Relaxed structures: I4/mmm Ca4Bi2O(001) on P42/ncm AuBr(001)

4 cells of Ca4Bi2O(001) on 5 of AuBr(001), with [100] along [120]; the film is strained by −0.9% and −0.9% in the plane and +0.7% along its normal. The learned potential PET-MAD placed the film on the substrate, for up to three pairs of terminations. DFT then relaxed up to 6 Å on each side of the interface, with the rest of the substrate held and the rest of the film rigid, and the same atoms of each slab alone.

The interface (30 Au, 24 Bi, 30 Br, 48 Ca and 12 O atoms), relaxed in r2SCAN+rVV10:
144
Lattice="4.1836 8.3673 0 -8.3673 4.1836 0 0 0 56" pbc="T T F"
Br 0.002 2.089 7.333
Br -4.181 6.273 7.333
Br 0.002 6.273 7.333
Br -4.181 10.457 7.333
Br 0.002 10.457 7.333
Au -5.226 3.131 9.328
Au -1.042 3.131 9.328
Au -7.319 5.225 9.325
Au -3.136 5.225 9.325
Au 1.048 5.225 9.325
Au -5.226 7.314 9.328
Au -1.042 7.314 9.328
Au 3.141 7.314 9.328
Au -3.136 9.409 9.325
Au 1.048 9.409 9.325
Br -6.273 4.176 11.312
Br -2.089 4.176 11.312
Br -6.273 8.36 11.312
Br -2.089 8.36 11.312
Br 2.095 8.36 11.312
Br -4.184 2.092 13.614
Br 0 2.092 13.614
Br -4.184 6.276 13.614
Br 0 6.276 13.614
Br -4.184 10.459 13.614
Au -1.046 1.046 15.6
Au -3.138 3.138 15.6
Au 1.046 3.138 15.6
Au -5.23 5.23 15.6
Au -1.046 5.23 15.6
Au -3.138 7.321 15.6
Au 1.046 7.321 15.6
Au -5.23 9.413 15.6
Au -1.046 9.413 15.6
Au -3.138 11.505 15.6
Br -6.276 4.184 17.587
Br -2.092 4.184 17.587
Br 2.092 4.184 17.587
Br -2.092 8.367 17.587
Br 2.092 8.367 17.587
Br -0.005 2.067 19.869
Br -4.183 6.21 19.897
Br -0.004 6.286 19.905
Br -4.206 10.539 19.878
Br -0.009 10.452 19.88
Au 1.125 5.202 21.828
Au -5.24 7.344 21.831
Au -1.166 7.366 21.827
Au -3.161 9.403 21.828
Au -5.222 3.118 21.875
Au -1.044 3.146 21.874
Au -7.341 5.232 21.87
Au -3.09 5.168 21.876
Au 3.099 7.372 21.886
Au 1.035 9.386 21.893
Br 2.018 4.044 23.916
Br -2.021 4.183 23.943
Br -6.194 4.268 23.869
Br -2.106 8.487 23.927
Br 1.978 8.299 23.955
Ca -4.288 8.14 26.414
Ca -2.2 1.855 26.826
Ca -0.12 6.03 26.931
Ca -6.406 3.935 26.952
Bi 0.943 2.899 27.144
Bi -3.276 5.034 27.149
Bi 3.033 7.039 27.149
Bi -1.168 9.169 27.173
O -2.209 1.853 29.407
O -6.394 3.942 29.419
O -0.118 6.034 29.419
Ca -0.12 0.803 29.505
Ca -4.297 2.904 29.507
Ca -1.165 3.947 29.504
Ca 1.999 4.972 29.513
Ca -5.338 6.066 29.516
Ca -2.236 7.095 29.519
Ca 0.934 8.121 29.506
Ca -3.27 10.189 29.525
O -4.302 8.127 29.771
Bi 0.929 2.898 31.849
Bi -3.255 4.99 31.849
Bi 3.021 7.082 31.849
Bi -1.163 9.174 31.849
Ca -2.211 1.85 32.234
Ca -6.394 3.942 32.234
Ca -0.119 6.034 32.234
Ca -4.302 8.126 32.234
Ca 0.926 2.896 35.086
Ca -3.258 4.988 35.086
Ca 3.018 7.08 35.086
Ca -1.166 9.172 35.086
Bi -2.212 1.851 35.472
Bi -6.396 3.943 35.472
Bi -0.12 6.035 35.472
Bi -4.304 8.127 35.472
Ca -0.12 0.804 37.804
Ca -4.303 2.896 37.804
O 0.926 2.898 37.804
Ca -1.165 3.943 37.804
O -3.258 4.99 37.804
Ca 1.972 4.988 37.804
Ca -5.349 6.035 37.804
Ca -2.212 7.08 37.804
O 3.018 7.082 37.804
Ca 0.927 8.127 37.804
O -1.166 9.174 37.804
Ca -3.257 10.219 37.804
Bi -2.209 1.852 40.137
Bi -6.393 3.944 40.137
Bi -0.117 6.036 40.137
Bi -4.301 8.128 40.137
Ca 0.927 2.896 40.523
Ca -3.256 4.988 40.523
Ca 3.019 7.08 40.523
Ca -1.165 9.171 40.523
Ca -2.212 1.85 43.374
Ca -6.396 3.942 43.374
Ca -0.12 6.034 43.374
Ca -4.304 8.126 43.374
Bi 0.926 2.897 43.761
Bi -3.258 4.989 43.761
Bi 3.018 7.081 43.761
Bi -1.166 9.173 43.761
Ca -0.123 0.805 46.091
Ca -4.306 2.896 46.091
Ca -1.168 3.941 46.09
Ca 1.969 4.988 46.091
Ca -5.351 6.033 46.09
Ca -2.214 7.08 46.091
Ca 0.924 8.125 46.09
Ca -3.259 10.217 46.09
O -2.213 1.851 46.158
O -6.397 3.942 46.158
O -0.122 6.034 46.158
O -4.305 8.126 46.158
Bi 0.924 2.899 48.485
Bi -3.26 4.991 48.485
Bi 3.016 7.083 48.485
Bi -1.168 9.174 48.485
Ca -2.213 1.851 48.635
Ca -6.397 3.943 48.635
Ca -0.122 6.035 48.635
Ca -4.305 8.127 48.635

The strained slab of I4/mmm Ca4Bi2O(001) alone (24 Bi, 48 Ca and 12 O atoms), relaxed in r2SCAN+rVV10:
84
Lattice="4.1836 8.3673 0 -8.3673 4.1836 0 0 0 35.84" pbc="T T F"
Ca -2.215 1.855 7.064
Ca -6.399 3.947 7.062
Ca -0.123 6.039 7.063
Ca -4.307 8.131 7.064
Bi 0.923 2.901 7.251
Bi -3.261 4.993 7.251
Bi 3.014 7.085 7.251
Bi -1.169 9.177 7.251
Ca -0.123 0.809 9.617
O -2.215 1.855 9.555
Ca -4.307 2.901 9.617
O -6.399 3.947 9.556
Ca -1.169 3.946 9.618
Ca 1.969 4.993 9.618
Ca -5.353 6.038 9.618
O -0.123 6.039 9.556
Ca -2.215 7.085 9.618
O -4.307 8.131 9.555
Ca 0.923 8.13 9.618
Ca -3.261 10.222 9.618
Bi 0.924 2.902 11.973
Bi -3.26 4.994 11.973
Bi 3.016 7.085 11.973
Bi -1.168 9.177 11.973
Ca -2.215 1.853 12.358
Ca -6.399 3.945 12.358
Ca -0.123 6.037 12.358
Ca -4.307 8.129 12.358
Ca 0.921 2.9 15.209
Ca -3.263 4.992 15.209
Ca 3.013 7.083 15.209
Ca -1.171 9.175 15.209
Bi -2.217 1.855 15.596
Bi -6.4 3.947 15.596
Bi -0.125 6.038 15.596
Bi -4.309 8.13 15.596
Ca -0.125 0.808 17.928
Ca -4.308 2.9 17.928
O 0.921 2.902 17.927
Ca -1.17 3.947 17.927
O -3.262 4.993 17.927
Ca 1.967 4.992 17.928
Ca -5.353 6.038 17.927
Ca -2.216 7.083 17.928
O 3.013 7.085 17.927
Ca 0.922 8.13 17.927
O -1.171 9.177 17.927
Ca -3.261 10.222 17.927
Bi -2.214 1.856 20.261
Bi -6.397 3.948 20.261
Bi -0.122 6.04 20.261
Bi -4.306 8.131 20.261
Ca 0.922 2.899 20.646
Ca -3.261 4.991 20.646
Ca 3.014 7.083 20.646
Ca -1.169 9.175 20.646
Ca -2.217 1.854 23.498
Ca -6.4 3.946 23.498
Ca -0.125 6.037 23.498
Ca -4.308 8.129 23.498
Bi 0.921 2.901 23.884
Bi -3.263 4.992 23.884
Bi 3.013 7.084 23.884
Bi -1.171 9.176 23.884
Ca -0.127 0.808 26.215
Ca -4.311 2.9 26.215
Ca -1.172 3.945 26.214
Ca 1.965 4.992 26.215
Ca -5.356 6.037 26.214
Ca -2.219 7.083 26.215
Ca 0.92 8.129 26.214
Ca -3.264 10.22 26.214
O -2.218 1.854 26.282
O -6.402 3.946 26.282
O -0.126 6.038 26.282
O -4.31 8.129 26.282
Bi 0.919 2.902 28.609
Bi -3.265 4.994 28.609
Bi 3.011 7.086 28.609
Bi -1.173 9.178 28.609
Ca -2.218 1.855 28.759
Ca -6.402 3.947 28.759
Ca -0.126 6.039 28.759
Ca -4.31 8.13 28.759
